Relaxed surfaces of ZnSnB2O6 (R-3)

Miller indices refer to the conventional cell with roughly a = 4.7 Å, c = 14.8 Å. A slab's termination, or an adsorbate's site, needn't be the most stable one. Unless it was free, the lattice is the bulk crystal's, which may come from another functional.

A (0001) slab (12 B, 36 O, 6 Sn and 6 Zn atoms), relaxed in r2SCAN+rVV10:
60
Lattice="4.7189 0 0 0 8.1734 0 0 0 29.1293" pbc="T T F"
Zn 0.028 8.166 7.909
O 3.914 1.607 8.264
O 3.735 6.653 8.294
O 1.852 8.048 8.258
O 1.334 2.628 8.378
B 4.713 2.772 8.37
O 1.594 5.673 8.434
B 2.358 6.746 8.35
O 4.032 3.914 8.479
Sn 2.35 1.467 9.605
Sn 0.016 5.359 9.615
O 3.319 0.024 10.741
O 0.68 1.179 10.797
O 0.646 6.975 10.795
B 4.697 8.17 10.813
O 3.057 2.896 10.879
O 1.012 4.094 10.896
B 2.383 4.1 10.871
O 3.077 5.284 10.858
Zn 0.016 2.725 12.109
Zn 2.344 6.813 12.064
O 1.657 0.173 13.336
O 3.739 1.333 13.334
B 2.363 1.355 13.345
O 4.042 6.658 13.341
O 1.688 2.552 13.359
O 4.016 4.272 13.359
O 1.372 5.443 13.362
B 4.715 5.457 13.352
Sn 0 0 14.565
Sn 2.359 4.087 14.565
O 0.677 1.515 15.788
B 0.004 2.717 15.777
O 3.347 2.73 15.768
O 0.703 3.902 15.77
O 3.031 5.621 15.77
O 0.98 6.841 15.795
B 2.356 6.819 15.785
O 3.062 8 15.793
Zn 4.703 5.448 17.02
Zn 2.375 1.361 17.066
O 3.707 4.079 18.233
O 1.662 5.277 18.25
B 0.022 0.003 18.316
O 4.072 1.199 18.334
O 1.642 2.89 18.271
B 2.336 4.073 18.259
O 4.039 6.994 18.332
O 1.4 8.149 18.389
Sn 4.703 2.814 19.515
Sn 2.369 6.707 19.525
O 3.125 2.501 20.695
O 0.687 4.259 20.651
B 2.361 1.427 20.779
O 0.984 1.52 20.836
B 0.006 5.402 20.759
O 3.385 5.546 20.752
O 2.867 0.125 20.871
O 0.805 6.567 20.865
Zn 4.691 0.007 21.22

A (10-17) slab (24 B, 72 O, 12 Sn and 12 Zn atoms), relaxed in r2SCAN+rVV10:
120
Lattice="9.4378 0 0 -2.3594 10.7437 0 0 0 25.6864" pbc="T T F"
O 5.539 0.506 7.132
O 0.757 0.47 7.164
O 8.059 1.385 7.464
O 3.36 1.365 7.564
B 0.034 1.509 7.634
B 4.698 1.472 7.607
Zn 7.105 2.967 7.842
O 1.538 7.731 8.041
O 5.264 2.666 8.147
O 6.275 7.741 8.076
O 0.504 2.635 8.221
Sn 4.617 10.53 8.288
Sn -0.079 10.611 8.283
B 2.234 8.744 8.512
O -1.054 8.818 8.505
O 3.652 8.771 8.471
B 6.978 8.768 8.519
O 7.838 4.36 8.888
O 3.044 4.292 9.013
Zn 0.055 7.177 9.147
Zn 4.764 7.154 9.15
O 1.633 9.87 9.129
O 6.342 9.906 9.109
O 5.701 5.275 9.447
O 0.977 5.332 9.521
B 2.365 5.344 9.508
B 7.066 5.364 9.472
Sn 0.068 3.551 9.944
O 1.642 0.684 10.026
O 6.356 0.702 9.986
Sn 4.623 3.559 9.953
O 3.044 6.417 10.088
O 7.749 6.388 10.079
O 8.405 1.815 10.437
B 2.338 1.772 10.507
O 3.708 1.773 10.457
B 7.038 1.796 10.49
O 6.337 2.887 10.929
O 1.653 2.837 11.031
O 0.689 7.889 10.986
O 5.414 7.894 10.975
Zn 2.305 10.707 10.972
Zn 7.031 10.739 10.985
O -1.387 8.934 11.45
O 3.339 8.934 11.455
B -0.011 8.951 11.498
B 4.713 8.954 11.494
O -0.663 4.332 11.733
O 4.042 4.331 11.796
Sn 2.379 7.152 11.888
Sn 7.098 7.157 11.885
O 0.655 10.027 12.029
O 5.377 10.039 12.015
B 0.007 5.381 12.321
B 4.718 5.39 12.347
O 6.097 5.415 12.334
O 1.386 5.401 12.364
O 0.697 0.83 12.807
O 5.42 0.82 12.776
Zn 7.076 3.633 12.811
Zn 2.362 3.621 12.875
O -0.697 6.424 12.879
O 4.018 6.434 12.911
B 4.72 1.864 13.339
O 8.052 1.853 13.322
O 3.341 1.839 13.352
B -0.007 1.874 13.365
O 1.702 7.959 13.671
O 6.423 7.971 13.657
Sn 2.34 0.097 13.802
Sn 7.059 0.102 13.799
O 5.396 2.923 13.89
O 0.663 2.922 13.954
B 2.365 9.044 14.192
B 7.09 9.047 14.189
O -0.973 9.064 14.236
O 3.739 9.064 14.232
O 7.784 4.417 14.655
Zn 0.048 7.259 14.702
Zn 4.773 7.291 14.715
O 1.664 10.104 14.712
O 6.39 10.109 14.701
O 3.101 4.367 14.757
O 1.033 5.439 15.25
B 2.4 5.458 15.196
O 5.73 5.481 15.229
B 7.1 5.482 15.179
O 6.394 0.837 15.598
O 1.689 0.867 15.608
Sn -0.068 3.704 15.743
Sn 4.815 3.695 15.734
O 3.081 6.553 15.701
O 7.796 6.57 15.661
B 2.372 1.89 16.214
B 7.073 1.91 16.178
O 8.461 1.923 16.165
O 3.737 1.979 16.24
Zn 4.674 0.101 16.537
Zn 9.383 0.077 16.54
O 0.737 8.092 16.577
O 5.445 8.128 16.558
O 6.394 2.962 16.673
O 1.6 2.895 16.798
O -1.305 9.18 17.182
B 0.1 9.23 17.168
O 3.426 9.227 17.216
B 4.844 9.254 17.174
Sn 7.157 7.387 17.404
Sn 2.462 7.468 17.399
O -0.504 4.619 17.465
O 4.174 4.588 17.539
O 0.803 10.257 17.61
O 5.54 10.267 17.645
Zn 2.333 4.288 17.844
B -0.034 5.745 18.052
B 4.74 5.782 18.079
O 6.078 5.889 18.122
O 1.379 5.869 18.222
O -0.757 6.784 18.523
O 3.898 6.748 18.554

A (10-14) slab (8 B, 24 O, 4 Sn and 4 Zn atoms), relaxed in r2SCAN+rVV10:
40
Lattice="4.7189 0 0 0 7.3614 0 0 0 24.1697" pbc="T T F"
O 0.789 2.882 7.136
O 3.965 6.508 7.18
B 4.642 0.076 7.826
O 1.335 0.158 7.807
O 3.384 3.716 7.855
B 0.055 3.751 7.884
Zn 2.431 5.696 8.022
Sn 2.292 1.962 8.071
O 4.003 1.045 8.661
O 0.71 4.651 8.739
O 1.66 2.25 9.968
O 3.061 5.929 9.979
Zn 4.676 1.27 10.687
B 2.354 3.161 10.738
O 3.727 3.168 10.693
Sn 0.02 4.972 10.665
O 0.979 6.801 10.698
B 2.355 6.813 10.76
O 1.662 4.056 11.508
O 3.015 0.349 11.561
O 4.063 5.299 12.609
O 0.698 1.592 12.662
B 0.006 2.487 13.432
B 0.004 6.197 13.409
Sn 2.34 0.676 13.504
O 3.351 2.48 13.476
Zn 2.403 4.378 13.482
O 1.38 6.209 13.472
O 0.7 3.398 14.202
O 4.017 7.081 14.19
O 1.649 0.997 15.431
O 3.076 4.603 15.509
Sn 0.068 3.686 16.099
Zn 4.647 7.314 16.148
B 2.305 1.897 16.285
O 3.694 1.932 16.315
B 2.437 5.572 16.344
O 1.025 5.491 16.363
O 1.57 2.766 17.034
O 3.113 6.502 16.99

A (01-12) slab (6 B, 18 O, 3 Sn and 3 Zn atoms), relaxed in r2SCAN+rVV10:
30
Lattice="4.7189 0 0 0 5.65 0 0 0 27.1015" pbc="T T F"
O 1.187 4.747 8.366
B 4.62 4.722 8.76
O 3.791 0.192 8.986
O 3.983 3.529 9.148
Sn 2.385 4.562 9.94
Zn 4.635 1.76 9.96
O 1.679 2.694 10.633
O 0.849 5.593 10.873
B 2.335 2.163 11.734
O 3.402 4.964 11.727
O 3.714 2.168 11.753
B 0.059 4.978 11.805
O 1.656 1.629 12.803
O 0.694 4.355 12.86
Sn 0 2.563 13.551
Zn 2.359 5.388 13.551
O 4.025 0.772 14.242
O 3.063 3.497 14.299
B 4.66 0.149 15.297
O 1.005 2.958 15.348
O 1.316 0.162 15.375
B 2.384 2.963 15.367
O 3.87 5.183 16.228
O 3.04 2.432 16.468
Zn 0.084 3.366 17.142
Sn 2.334 0.564 17.161
O 0.736 1.597 17.954
O 0.928 4.935 18.115
B 0.098 0.404 18.342
O 3.532 0.379 18.736

A (0001) slab (20 B, 60 O, 10 Sn and 10 Zn atoms), relaxed in r2SCAN+rVV10 with the first 38 atoms held:
100
Lattice="4.7189 0 0 0 8.1734 0 0 0 39.0288" pbc="T T F"
O 0.674 1.525 15.78
B 0 2.724 15.78
O 3.343 2.741 15.78
O 0.702 3.908 15.78
O 3.033 5.611 15.78
O 0.984 6.828 15.78
B 2.359 6.811 15.78
O 3.062 7.994 15.78
Zn 2.359 1.362 17.04
Zn 0 5.449 17.04
B 0 0 18.299
O 4.045 1.2 18.299
O 1.657 2.903 18.299
B 2.359 4.087 18.299
O 3.735 4.07 18.299
O 1.686 5.287 18.299
O 4.017 6.99 18.299
O 1.376 8.157 18.299
Sn 0 2.724 19.514
Sn 2.359 6.811 19.514
O 3.033 0.162 20.73
O 0.984 1.379 20.73
B 2.359 1.362 20.73
O 3.062 2.546 20.73
O 0.674 4.249 20.73
B 0 5.449 20.73
O 3.343 5.465 20.73
O 0.702 6.632 20.73
Zn 0 0 21.989
Zn 2.359 4.087 21.989
O 4.017 1.541 23.249
B 0 2.724 23.248
O 1.376 2.708 23.249
O 4.045 3.924 23.249
O 1.657 5.628 23.249
B 2.359 6.811 23.248
O 3.735 6.795 23.249
O 1.686 8.011 23.249
Zn 0.029 8.164 7.908
O 3.915 1.605 8.264
B 2.359 6.745 8.35
O 3.736 6.652 8.294
O 1.853 8.047 8.257
O 1.335 2.627 8.377
B 4.714 2.77 8.369
O 1.594 5.671 8.433
O 4.033 3.913 8.479
Sn 2.351 1.466 9.604
Sn 0.017 5.357 9.615
O 3.32 0.023 10.74
O 0.681 1.178 10.797
O 0.648 6.974 10.794
B 4.698 8.169 10.813
O 3.058 2.894 10.88
O 1.013 4.092 10.896
B 2.384 4.098 10.871
O 3.078 5.282 10.858
Zn 0.016 2.724 12.11
Zn 2.345 6.812 12.062
O 1.656 0.175 13.331
O 3.739 1.334 13.337
B 2.363 1.356 13.345
O 4.041 6.656 13.339
O 1.689 2.555 13.362
O 4.017 4.269 13.363
O 1.372 5.442 13.358
B 4.715 5.455 13.351
Sn 2.357 4.09 14.567
Sn 0.002 8.17 14.562
Sn 2.362 1.359 24.462
Sn 4.717 5.452 24.467
O 3.347 0.007 25.671
O 0.702 1.18 25.666
O 3.03 2.894 25.667
O 0.98 4.115 25.692
B 2.356 4.093 25.684
O 3.063 5.273 25.697
O 0.678 6.967 25.69
B 0.004 8.168 25.678
Zn 4.703 2.725 26.919
Zn 2.374 6.81 26.967
O 3.706 1.357 28.133
O 1.661 2.555 28.149
O 1.641 0.167 28.171
B 2.335 1.351 28.158
O 4.038 4.27 28.232
B 0.021 5.453 28.216
O 4.071 6.649 28.235
O 1.398 5.426 28.289
Sn 4.702 0.091 29.414
Sn 2.367 3.983 29.425
O 0.686 1.536 30.55
O 3.124 7.951 30.596
B 0.005 2.678 30.659
O 3.383 2.822 30.652
B 2.36 6.877 30.679
O 0.983 6.97 30.735
O 0.804 3.844 30.765
O 2.866 5.575 30.772
Zn 4.69 5.458 31.121

A (10-17) slab (36 B, 108 O, 18 Sn and 18 Zn atoms), relaxed in r2SCAN+rVV10 with the first 66 atoms held:
180
Lattice="9.4378 0 0 -2.3594 10.7437 0 0 0 31.3347" pbc="T T F"
O 0.702 0.788 12.788
O 5.421 0.788 12.788
Zn 2.359 3.627 12.843
Zn 7.078 3.627 12.843
O -0.702 6.467 12.898
O 4.017 6.467 12.898
B 0 1.838 13.333
O 3.343 1.823 13.326
B 4.719 1.838 13.333
O 8.062 1.823 13.326
O 1.686 7.979 13.683
O 6.405 7.979 13.683
Sn 2.359 0.069 13.785
Sn 7.078 0.069 13.785
O 0.674 2.903 13.886
O 5.392 2.903 13.886
B 2.359 9.043 14.236
B 7.078 9.043 14.236
O -0.984 9.058 14.243
O 3.735 9.058 14.243
O 3.062 4.415 14.671
O 7.781 4.415 14.671
Zn 0 7.254 14.726
Zn 4.719 7.254 14.726
O 1.657 10.094 14.781
O 6.376 10.094 14.781
O 0.984 5.45 15.209
B 2.359 5.465 15.216
O 5.702 5.45 15.209
B 7.078 5.465 15.216
O 1.686 0.862 15.566
O 6.405 0.862 15.566
Sn 0 3.696 15.667
Sn 4.719 3.696 15.667
O 3.033 6.53 15.769
O 7.752 6.53 15.769
B 2.359 1.927 16.119
O 3.735 1.942 16.126
B 7.078 1.927 16.119
O 8.454 1.942 16.126
Zn 0 0.138 16.609
Zn 4.719 0.138 16.609
O 0.702 8.042 16.554
O 5.421 8.042 16.554
O 1.657 2.977 16.664
O 6.376 2.977 16.664
O -1.376 9.077 17.091
B 0 9.092 17.099
O 3.343 9.077 17.091
B 4.719 9.092 17.099
O -0.674 4.489 17.448
O 4.045 4.489 17.448
Sn 2.359 7.323 17.55
Sn 7.078 7.323 17.55
O 0.674 10.157 17.652
O 5.392 10.157 17.652
B 0 5.554 18.002
O 1.376 5.569 18.009
B 4.719 5.554 18.002
O 6.095 5.569 18.009
O 0.702 0.925 18.437
O 5.421 0.925 18.437
Zn 2.359 3.765 18.492
Zn 7.078 3.765 18.492
O -0.702 6.604 18.546
O 4.017 6.604 18.546
O 5.543 0.519 7.131
O 0.759 0.488 7.163
O 8.061 1.397 7.469
O 3.365 1.378 7.562
B 0.036 1.524 7.641
B 4.702 1.485 7.608
Zn 7.109 2.979 7.852
O 1.538 7.741 8.035
O 6.276 7.746 8.076
O 0.5 2.649 8.233
O 5.268 2.677 8.154
Sn 4.619 10.54 8.285
Sn -0.075 10.62 8.273
O -1.052 8.827 8.495
B 2.237 8.753 8.506
O 3.655 8.78 8.464
B 6.98 8.774 8.514
O 7.835 4.374 8.9
O 3.046 4.304 9.021
Zn 0.056 7.182 9.14
Zn 4.761 7.158 9.147
O 1.636 9.879 9.124
O 6.343 9.912 9.106
O 0.975 5.341 9.517
O 5.699 5.285 9.454
B 2.365 5.357 9.513
B 7.063 5.379 9.485
O 1.647 0.689 10.017
O 6.363 0.709 9.988
Sn 0.062 3.569 9.957
Sn 4.625 3.57 9.959
O 3.037 6.433 10.092
O 7.744 6.401 10.093
O 8.407 1.828 10.449
B 2.339 1.777 10.501
O 3.71 1.782 10.456
B 7.04 1.804 10.499
O 6.334 2.889 10.947
O 1.651 2.84 11.027
O 0.684 7.891 10.973
O 5.412 7.894 10.968
Zn 2.309 10.712 10.961
Zn 7.038 10.736 10.967
O -1.388 8.94 11.445
O 3.34 8.944 11.446
B -0.015 8.949 11.486
B 4.712 8.952 11.485
O -0.678 4.361 11.748
O 4.039 4.35 11.797
Sn 2.367 7.173 11.897
Sn 7.086 7.174 11.903
O 0.665 10.019 12.018
O 5.389 10.029 12.009
B -0.006 5.414 12.331
B 4.714 5.411 12.347
O 6.093 5.425 12.345
O 1.371 5.425 12.351
B 0.005 1.981 18.988
O 3.348 1.967 18.984
B 4.724 1.978 19.004
O 8.064 1.967 18.99
O 1.695 8.116 19.317
O 6.408 8.106 19.326
Sn 2.352 0.219 19.438
Sn 7.071 0.218 19.432
O 0.68 3.042 19.538
O 5.397 3.031 19.587
B 2.374 9.187 19.848
B 7.085 9.184 19.85
O -0.98 9.191 19.888
O 3.748 9.196 19.889
O 3.068 4.552 20.308
O 7.823 4.503 20.388
Zn 0.05 7.424 20.374
Zn 4.759 7.4 20.368
O 1.676 10.245 20.362
O 6.385 10.241 20.367
B 2.38 5.615 20.834
B 7.117 5.588 20.836
O 1.009 5.61 20.879
O 5.75 5.564 20.886
O 1.682 0.959 21.242
O 6.413 0.991 21.242
O 3.072 6.703 21.317
O 7.794 6.683 21.347
Sn 0.094 3.822 21.375
Sn 4.657 3.823 21.378
B 2.354 2.035 21.822
B 7.093 2.013 21.849
O 3.744 2.051 21.818
O 8.458 2.107 21.881
Zn -0.042 0.234 22.187
Zn 4.663 0.21 22.195
O 5.454 8.224 22.229
O 0.724 8.257 22.211
O 1.673 3.087 22.314
O 6.322 3.018 22.435
O 3.412 9.309 22.84
B 0.123 9.383 22.828
B 4.817 9.362 22.82
O -1.295 9.355 22.871
Sn 7.178 7.595 23.05
O 4.219 4.743 23.101
Sn 2.434 7.516 23.062
O -0.549 4.715 23.181
O 0.821 10.394 23.3
O 5.521 10.39 23.259
Zn 7.048 4.413 23.483
B 0.017 5.907 23.727
B 4.683 5.868 23.694
O 1.354 6.014 23.773
O 6.096 5.995 23.866
O -0.824 6.873 24.204
O 3.959 6.904 24.172

A (10-14) slab (12 B, 36 O, 6 Sn and 6 Zn atoms), relaxed in r2SCAN+rVV10 with the first 20 atoms held:
60
Lattice="4.7189 0 0 0 7.3614 0 0 0 29.6654" pbc="T T F"
O 4.045 5.304 12.636
O 0.702 1.605 12.68
B 0 6.191 13.443
Sn 2.359 0.656 13.459
B 0 2.482 13.475
O 3.343 2.469 13.464
Zn 2.359 4.336 13.459
O 1.376 6.204 13.454
O 4.017 7.068 14.238
O 0.674 3.369 14.282
O 1.686 0.967 15.384
O 3.062 4.63 15.427
Zn 0 0 16.207
B 2.359 1.855 16.191
O 3.735 1.867 16.201
Sn 0 3.681 16.207
O 0.984 5.494 16.212
B 2.359 5.506 16.223
O 1.657 2.731 16.986
O 3.033 6.394 17.03
O 0.781 2.884 7.146
O 3.955 6.505 7.185
B 4.632 0.074 7.831
O 1.326 0.155 7.809
O 3.374 3.715 7.858
B 0.045 3.752 7.898
Zn 2.42 5.685 8.019
Sn 2.285 1.959 8.073
O 3.995 1.044 8.666
O 0.698 4.649 8.756
O 1.655 2.249 9.971
O 3.049 5.914 9.976
Zn 4.681 1.287 10.699
B 2.346 3.161 10.739
O 3.718 3.173 10.697
Sn 0.007 4.979 10.688
O 0.974 6.805 10.696
B 2.349 6.807 10.744
O 3.024 0.345 11.535
O 1.649 4.051 11.513
O 4.054 3.991 18.13
O 0.71 0.286 18.152
B 0.013 1.175 18.926
B 0.01 4.891 18.921
O 3.36 1.163 18.969
Zn 2.397 3.05 18.966
O 1.385 4.892 18.969
Sn 2.353 6.719 18.978
O 0.704 2.088 19.694
O 4.029 5.784 19.689
O 1.662 7.049 20.91
O 3.084 3.293 20.999
Sn 0.075 2.377 21.592
Zn 4.658 6.013 21.646
B 2.314 0.585 21.768
O 3.704 0.622 21.807
B 2.446 4.263 21.835
O 1.033 4.181 21.857
O 1.578 1.452 22.519
O 3.123 5.192 22.48
